Relaxed structures from a DFT study of these cases, among others:
- the reaction Ni* + F* + Hacac(g) → Ni(acac)* + HF(g) at a top Ni atom (originally bonded to 5 F) on NiF2(110)
- the reaction Ni(acac)* + F* → Ni vacancy + NiF(acac)(g) at a top Ni atom (originally bonded to 5 F) on NiF2(110)
- the reaction Ni* + 2 F* → Ni vacancy + NiF2(g) at a top Ni atom (originally bonded to 5 F) on NiF2(110)
- the reaction Ni* + 2 F* + Hacac(g) → Ni vacancy + NiF(acac)(g) + HF(g) at a top Ni atom (originally bonded to 5 F) on NiF2(110)
- the vacancy left by removing a top Ni atom (originally bonded to 5 F) and 2 F on NiF2(110)
- the etch reaction NiF2(s) + Hacac(g) → NiF(acac)(g) + HF(g) of bulk NiF2 (P42/mnm)
- the reaction Ni* + F* + Sn(acac)2(g) → Ni(acac)* + SnF(acac)(g) at a top Ni atom (originally bonded to 5 F) on NiF2(110)
- the reaction Ni* + 2 F* + Sn(acac)2(g) → Ni vacancy + NiF(acac)(g) + SnF(acac)(g) at a top Ni atom (originally bonded to 5 F) on NiF2(110)

They can include metastable forms and reference structures, such as a clean host or a free molecule. Learned potentials proposed many of the starting structures, and made any amorphous part.

A slab (C5F71H7Ni36O2), relaxed in r2SCAN+rVV10 with the first 30 atoms held:
121
Lattice="11.2599 0 0 -3.6543 10.6504 0 0 0 30" pbc="T T F"
F 0.008 0.012 6.001
F 8.783 1.787 6
F 6.296 3.562 6.001
F 3.811 5.337 6.001
F 1.325 7.111 6
F -1.161 8.887 6.001
F 2.423 0.765 7.205
Ni 10.013 0.883 7.187
F 6.344 1 7.158
F -0.063 2.54 7.206
Ni 7.528 2.658 7.186
F 3.859 2.776 7.16
F 8.711 4.315 7.204
Ni 5.042 4.434 7.188
F 1.372 4.551 7.16
F 6.225 6.09 7.204
Ni 2.556 6.208 7.188
F -1.113 6.326 7.159
F 3.739 7.865 7.205
Ni 0.071 7.983 7.187
F 7.661 8.101 7.16
F 1.253 9.64 7.204
Ni -2.415 9.759 7.188
F 5.175 9.876 7.16
Ni 4.384 0.884 7.308
Ni 1.899 2.659 7.31
Ni -0.588 4.435 7.309
Ni 8.187 6.209 7.308
Ni 5.702 7.985 7.309
Ni 3.214 9.76 7.309
F 8.755 1.75 8.557
F 6.27 3.523 8.554
F 3.781 5.297 8.553
F 1.297 7.073 8.557
F -1.187 8.845 8.552
F 7.585 10.624 8.556
F 4.422 0.928 9.243
F 1.921 2.715 9.249
F 8.231 6.25 9.247
F 5.729 8.036 9.244
F 3.247 9.806 9.247
F -0.552 4.483 9.255
Ni 0.014 0.023 10.533
Ni 5.643 0.019 10.532
F 2.014 0.194 10.464
Ni 3.157 1.793 10.517
Ni 8.788 1.796 10.536
F -0.474 1.967 10.492
Ni 6.304 3.572 10.532
F 8.302 3.741 10.492
Ni 3.82 5.346 10.525
F 5.816 5.519 10.464
Ni 1.331 7.121 10.532
Ni 6.958 7.12 10.516
F 3.331 7.295 10.481
Ni -1.156 8.899 10.525
Ni 4.473 8.896 10.532
F 0.846 9.07 10.48
F 6.783 1.619 10.585
F 4.301 3.395 10.58
Ni 0.661 3.576 10.563
F 1.82 5.175 10.599
Ni -1.805 5.337 10.562
F -0.669 6.952 10.598
F 8.103 8.722 10.581
F 5.617 10.493 10.585
F 4.374 0.868 11.819
F 1.902 2.618 11.803
F 8.145 6.201 11.8
F 5.689 7.97 11.818
F 3.203 9.745 11.825
F -0.591 4.427 11.858
F 0.063 0.075 12.515
F 8.818 1.838 12.514
F 6.334 3.633 12.514
F 3.908 5.438 12.505
F 1.398 7.217 12.519
F -1.095 9.015 12.505
Ni 1.931 2.698 13.736
F 1.496 4.59 13.678
Ni 8.21 6.254 13.731
F -1.12 6.458 13.669
Ni 4.421 0.935 13.754
F 6.38 1.06 13.831
F 3.905 2.829 13.826
Ni 2.609 6.237 13.836
Ni 0.079 8.041 13.836
Ni 5.736 8.039 13.752
F 7.696 8.164 13.823
Ni 3.261 9.824 13.756
F 5.219 9.933 13.829
Ni 10.062 0.956 13.877
F -0.004 2.575 13.89
Ni 7.578 2.728 13.875
F 8.72 4.384 13.875
Ni -0.512 4.545 13.869
Ni 5.086 4.485 13.882
Ni -2.382 9.818 13.882
F 2.472 0.81 13.974
F 6.25 6.154 13.972
F 3.766 7.925 13.979
F 1.3 9.685 13.983
F 0.003 0.004 15.076
F 8.767 1.77 15.07
F 6.292 3.559 15.077
F 3.808 5.352 15.074
O 1.173 6.898 15.058
F -1.148 8.886 15.073
O -0.534 4.566 15.801
C 1.242 7.001 16.36
H 3.11 7.984 16.51
H 1.707 9.064 16.491
C -0.242 5.031 16.923
C 2.09 8.117 16.882
C 0.59 6.154 17.221
H 9.86 3.449 17.769
H 2.11 8.161 17.968
C -0.844 4.32 18.107
H 0.718 6.356 18.276
H -1.513 5 18.64
H -0.065 4.022 18.811

A slab (C5F71H7Ni36O2), relaxed in r2SCAN+rVV10 with the first 30 atoms held:
121
Lattice="11.2599 0 0 -3.6543 10.6504 0 0 0 30" pbc="T T F"
F 0.008 0.012 6.001
F 8.783 1.787 6
F 6.296 3.562 6.001
F 3.811 5.337 6.001
F 1.325 7.111 6
F -1.161 8.887 6.001
F 2.423 0.765 7.205
Ni 10.013 0.883 7.187
F 6.344 1 7.158
F -0.063 2.54 7.206
Ni 7.528 2.658 7.186
F 3.859 2.776 7.16
F 8.711 4.315 7.204
Ni 5.042 4.434 7.188
F 1.372 4.551 7.16
F 6.225 6.09 7.204
Ni 2.556 6.208 7.188
F -1.113 6.326 7.159
F 3.739 7.865 7.205
Ni 0.071 7.983 7.187
F 7.661 8.101 7.16
F 1.253 9.64 7.204
Ni -2.415 9.759 7.188
F 5.175 9.876 7.16
Ni 4.384 0.884 7.308
Ni 1.899 2.659 7.31
Ni -0.588 4.435 7.309
Ni 8.187 6.209 7.308
Ni 5.702 7.985 7.309
Ni 3.214 9.76 7.309
F 1.295 7.068 8.544
F 8.752 1.745 8.553
F 6.269 3.519 8.552
F 3.775 5.29 8.552
F -1.192 8.849 8.555
F 7.582 10.614 8.558
F 4.426 0.946 9.249
F 1.947 2.721 9.248
F 5.745 8.06 9.244
F 3.258 9.824 9.248
F -0.551 4.497 9.253
F 8.243 6.262 9.251
F 5.815 5.526 10.438
F 3.346 7.304 10.439
Ni 0.023 0.031 10.536
Ni 5.648 0.031 10.534
F 2.021 0.206 10.46
Ni 3.161 1.804 10.536
Ni 8.798 1.805 10.527
F -0.462 1.965 10.451
Ni 0.677 3.572 10.535
Ni 6.307 3.582 10.525
F 8.306 3.748 10.48
Ni 3.825 5.356 10.525
Ni 1.346 7.135 10.508
Ni 6.961 7.127 10.519
Ni -1.147 8.911 10.528
Ni 4.479 8.905 10.534
F 0.85 9.085 10.454
F 6.791 1.628 10.598
F 4.301 3.404 10.594
F 1.826 5.183 10.612
Ni -1.803 5.346 10.581
F -0.657 6.965 10.563
F 8.114 8.734 10.619
F 5.629 10.5 10.606
F 4.369 0.868 11.83
F 1.888 2.632 11.834
F -0.576 4.339 11.828
F 8.101 6.195 11.808
F 5.682 7.964 11.818
F 3.199 9.746 11.829
F 0.11 0.157 12.529
F 8.846 1.848 12.503
F 6.319 3.637 12.501
F 3.925 5.462 12.51
F 1.502 7.3 12.473
F -1.054 9.1 12.524
F -0.993 6.491 13.197
F 8.709 4.371 13.691
Ni 4.428 0.976 13.76
F 6.391 1.064 13.812
Ni 7.572 2.732 13.837
Ni 1.913 2.768 13.767
F 3.892 2.872 13.802
Ni -0.593 4.62 13.816
F 1.426 4.668 13.799
Ni 2.638 6.286 13.843
Ni 8.368 6.3 13.76
Ni 0.135 8.025 13.771
Ni 5.785 8.038 13.751
F 7.74 8.206 13.757
Ni 3.269 9.822 13.762
F 5.243 9.948 13.797
Ni 10.066 0.99 13.88
Ni 5.121 4.527 13.884
Ni -2.368 9.852 13.882
F 6.352 6.173 14.038
F 3.819 7.942 13.996
F 1.288 9.724 14.042
F 2.47 0.86 14.051
F -0.026 2.665 14.061
F 1.316 7.109 15.011
F -0.001 0.015 15.087
F 8.771 1.807 15.059
F 6.298 3.544 15.059
F 3.816 5.35 15.071
O -1.258 8.661 15.077
O -1.32 5.695 15.446
C -1.224 8.558 16.38
C -0.761 6.09 16.511
H 1.132 5.233 16.764
H -2.376 10.278 16.829
H -0.641 10.544 16.852
H -0.21 4.1 17.053
C -0.944 7.386 17.057
C -1.425 9.833 17.13
C 0.137 5.122 17.211
H -0.718 7.493 18.11
H -1.409 9.683 18.207
H 0.226 5.337 18.274

A slab (C5F71H7Ni36O2), relaxed in r2SCAN+rVV10 with the first 30 atoms held:
121
Lattice="11.2599 0 0 -3.6543 10.6504 0 0 0 30" pbc="T T F"
F 0.008 0.012 6.001
F 8.783 1.787 6
F 6.296 3.562 6.001
F 3.811 5.337 6.001
F 1.325 7.111 6
F -1.161 8.887 6.001
F 2.423 0.765 7.205
Ni 10.013 0.883 7.187
F 6.344 1 7.158
F -0.063 2.54 7.206
Ni 7.528 2.658 7.186
F 3.859 2.776 7.16
F 8.711 4.315 7.204
Ni 5.042 4.434 7.188
F 1.372 4.551 7.16
F 6.225 6.09 7.204
Ni 2.556 6.208 7.188
F -1.113 6.326 7.159
F 3.739 7.865 7.205
Ni 0.071 7.983 7.187
F 7.661 8.101 7.16
F 1.253 9.64 7.204
Ni -2.415 9.759 7.188
F 5.175 9.876 7.16
Ni 4.384 0.884 7.308
Ni 1.899 2.659 7.31
Ni -0.588 4.435 7.309
Ni 8.187 6.209 7.308
Ni 5.702 7.985 7.309
Ni 3.214 9.76 7.309
F 1.294 7.071 8.545
F 8.754 1.747 8.553
F 6.263 3.518 8.557
F 3.786 5.297 8.556
F -1.193 8.84 8.552
F 7.585 10.624 8.553
F 4.436 0.942 9.243
F 8.222 6.27 9.247
F 5.741 8.037 9.25
F 3.258 9.814 9.248
F 1.925 2.723 9.252
F -0.544 4.483 9.253
F 2.02 0.19 10.448
F 0.846 9.083 10.447
Ni 0.021 0.024 10.526
Ni 5.648 0.024 10.535
Ni 3.162 1.793 10.52
Ni 8.791 1.803 10.528
F -0.471 1.969 10.488
Ni 6.307 3.578 10.534
F 8.293 3.747 10.459
Ni -1.817 5.348 10.532
Ni 3.826 5.354 10.528
F 5.825 5.524 10.468
Ni 1.337 7.135 10.509
Ni 6.966 7.123 10.536
F 3.342 7.301 10.462
Ni -1.15 8.903 10.526
Ni 4.481 8.9 10.534
F 6.784 1.628 10.597
F 4.308 3.405 10.611
Ni 0.669 3.576 10.582
F 1.826 5.185 10.559
F -0.665 6.955 10.605
F 8.11 8.72 10.586
F 5.621 10.499 10.59
F 4.37 0.86 11.821
F 1.914 2.574 11.81
F -0.683 4.415 11.826
F 8.167 6.193 11.834
F 5.691 7.966 11.83
F 3.208 9.741 11.829
F 0.062 0.041 12.502
F 8.807 1.85 12.503
F 6.392 3.69 12.53
F 3.969 5.496 12.523
F 1.437 7.331 12.476
F -1.089 9.022 12.513
F 1.481 4.714 13.197
F -0.02 2.547 13.673
Ni 10.063 0.94 13.838
Ni 4.399 0.971 13.754
F 6.382 1.079 13.809
Ni 1.916 2.856 13.768
F 3.925 2.877 13.767
Ni -0.416 4.477 13.811
Ni 8.279 6.249 13.767
Ni 2.57 6.275 13.77
F -1.024 6.403 13.811
Ni 5.768 8.047 13.761
Ni 0.11 8.075 13.848
F 7.735 8.155 13.812
Ni 3.25 9.822 13.763
F 5.213 9.932 13.823
Ni 7.605 2.732 13.88
Ni 5.11 4.498 13.879
Ni -2.358 9.855 13.886
F 2.451 0.905 14.035
F 6.292 6.156 14.042
F 3.801 7.916 14.039
F 1.294 9.73 13.992
F 8.812 4.381 14.052
F 1.319 7.088 15.014
F 11.249 0.006 15.06
F 8.804 1.78 15.061
F 6.302 3.552 15.087
O 3.629 5.168 15.075
F -1.153 8.892 15.075
O 0.855 4.107 15.439
C 3.524 5.156 16.377
C 1.045 4.759 16.509
H 5.541 4.669 16.804
H -0.409 6.243 16.755
H 5.179 6.387 16.874
H -1.009 4.598 17.067
C 2.327 5.019 17.055
C 4.792 5.395 17.128
C -0.168 5.276 17.211
H 2.352 5.262 18.109
H 4.652 5.33 18.204
H 0.01 5.447 18.271

A slab (C5F71H7Ni36O2), relaxed in r2SCAN+rVV10 with the first 30 atoms held:
121
Lattice="11.2599 0 0 -3.6543 10.6504 0 0 0 30" pbc="T T F"
F 0.008 0.012 6.001
F 8.783 1.787 6
F 6.296 3.562 6.001
F 3.811 5.337 6.001
F 1.325 7.111 6
F -1.161 8.887 6.001
F 2.423 0.765 7.205
Ni 10.013 0.883 7.187
F 6.344 1 7.158
F -0.063 2.54 7.206
Ni 7.528 2.658 7.186
F 3.859 2.776 7.16
F 8.711 4.315 7.204
Ni 5.042 4.434 7.188
F 1.372 4.551 7.16
F 6.225 6.09 7.204
Ni 2.556 6.208 7.188
F -1.113 6.326 7.159
F 3.739 7.865 7.205
Ni 0.071 7.983 7.187
F 7.661 8.101 7.16
F 1.253 9.64 7.204
Ni -2.415 9.759 7.188
F 5.175 9.876 7.16
Ni 4.384 0.884 7.308
Ni 1.899 2.659 7.31
Ni -0.588 4.435 7.309
Ni 8.187 6.209 7.308
Ni 5.702 7.985 7.309
Ni 3.214 9.76 7.309
F 8.756 1.75 8.557
F 6.271 3.523 8.555
F 3.781 5.298 8.553
F 1.297 7.074 8.557
F -1.187 8.846 8.552
F 7.586 10.625 8.556
F 4.423 0.926 9.243
F 1.921 2.714 9.248
F 8.232 6.249 9.247
F 5.729 8.035 9.244
F 3.248 9.804 9.247
F -0.553 4.483 9.255
Ni 0.015 0.023 10.533
Ni 5.644 0.019 10.532
F 2.015 0.193 10.465
Ni 3.158 1.792 10.516
Ni 8.789 1.796 10.536
F -0.473 1.967 10.493
Ni 6.305 3.572 10.532
F 8.302 3.741 10.492
Ni 3.821 5.346 10.525
F 5.817 5.518 10.465
Ni 1.331 7.12 10.532
Ni 6.959 7.119 10.517
F 3.332 7.296 10.482
Ni -1.155 8.899 10.525
Ni 4.474 8.895 10.532
F 0.848 9.07 10.482
F 6.784 1.619 10.583
F 4.302 3.396 10.579
Ni 0.661 3.576 10.563
F 1.821 5.174 10.597
Ni -1.804 5.337 10.562
F -0.668 6.952 10.597
F 8.103 8.721 10.58
F 5.617 10.492 10.584
F 4.375 0.869 11.819
F 1.904 2.618 11.801
F 8.147 6.201 11.802
F 5.69 7.97 11.819
F 3.206 9.746 11.825
F -0.592 4.429 11.858
F 0.062 0.071 12.515
F 8.817 1.836 12.513
F 6.336 3.632 12.514
F 3.909 5.438 12.505
F 1.398 7.214 12.52
F -1.097 9.011 12.505
Ni 1.932 2.695 13.733
F 1.499 4.588 13.673
Ni 8.211 6.252 13.734
F -1.119 6.456 13.675
Ni 4.422 0.934 13.752
F 6.382 1.059 13.833
F 3.906 2.829 13.825
Ni 2.608 6.235 13.836
Ni 0.08 8.041 13.837
Ni 5.737 8.036 13.752
F 7.696 8.162 13.826
Ni 3.262 9.823 13.756
F 5.219 9.93 13.833
Ni 10.062 0.954 13.877
F -0.002 2.572 13.88
Ni 7.58 2.726 13.876
F 8.722 4.383 13.882
Ni -0.509 4.542 13.868
Ni 5.087 4.484 13.881
Ni -2.381 9.816 13.882
F 2.473 0.809 13.972
F 6.25 6.151 13.972
F 3.766 7.923 13.981
F 1.301 9.684 13.98
F 0.006 0.006 15.077
F 8.77 1.77 15.072
F 6.292 3.557 15.076
F 3.807 5.35 15.073
O 1.172 6.897 15.058
F -1.146 8.887 15.074
O -0.504 4.543 15.8
C 1.244 6.997 16.361
H 3.074 8.054 16.497
H 1.626 9.074 16.507
C -0.183 4.985 16.924
C 2.054 8.14 16.883
C 0.626 6.124 17.221
H 9.866 3.443 17.769
H 2.086 8.175 17.97
C -0.707 4.215 18.107
H 0.766 6.318 18.277
H 0.128 3.753 18.639
H -1.203 4.884 18.813

A molecule (C5FH7NiO2, net moment 2 μB), relaxed in r2SCAN+rVV10:
16
C5FH7NiO2
Ni -0.566 1.402 2.053
F -1.42 2.734 2.794
O 0.834 1.52 0.824
C 0.962 0.756 -0.194
C 2.111 1.089 -1.095
C 0.13 -0.329 -0.486
C -0.918 -0.767 0.33
C -1.693 -1.995 -0.033
O -1.285 -0.196 1.414
H 3.032 1.115 -0.51
H 1.964 2.092 -1.5
H 2.216 0.38 -1.913
H 0.344 -0.9 -1.378
H -1.632 -2.713 0.787
H -1.335 -2.457 -0.949
H -2.746 -1.731 -0.144

A molecule (C5FH7NiO2), relaxed in r2SCAN+rVV10:
16
C5FH7NiO2
Ni 0.114 -0.313 -2.433
F -0.71 -0.358 -3.957
O 1.413 -0.385 -1.224
C 1.27 -0.209 0.034
C 2.52 -0.32 0.846
C 0.038 0.069 0.628
C -1.145 0.181 -0.1
C -2.445 0.48 0.582
O -1.254 0.046 -1.37
H 2.331 -0.161 1.904
H 3.248 0.413 0.493
H 2.962 -1.307 0.699
H -0.002 0.205 1.699
H -3.149 -0.33 0.387
H -2.874 1.388 0.158
H -2.317 0.601 1.655
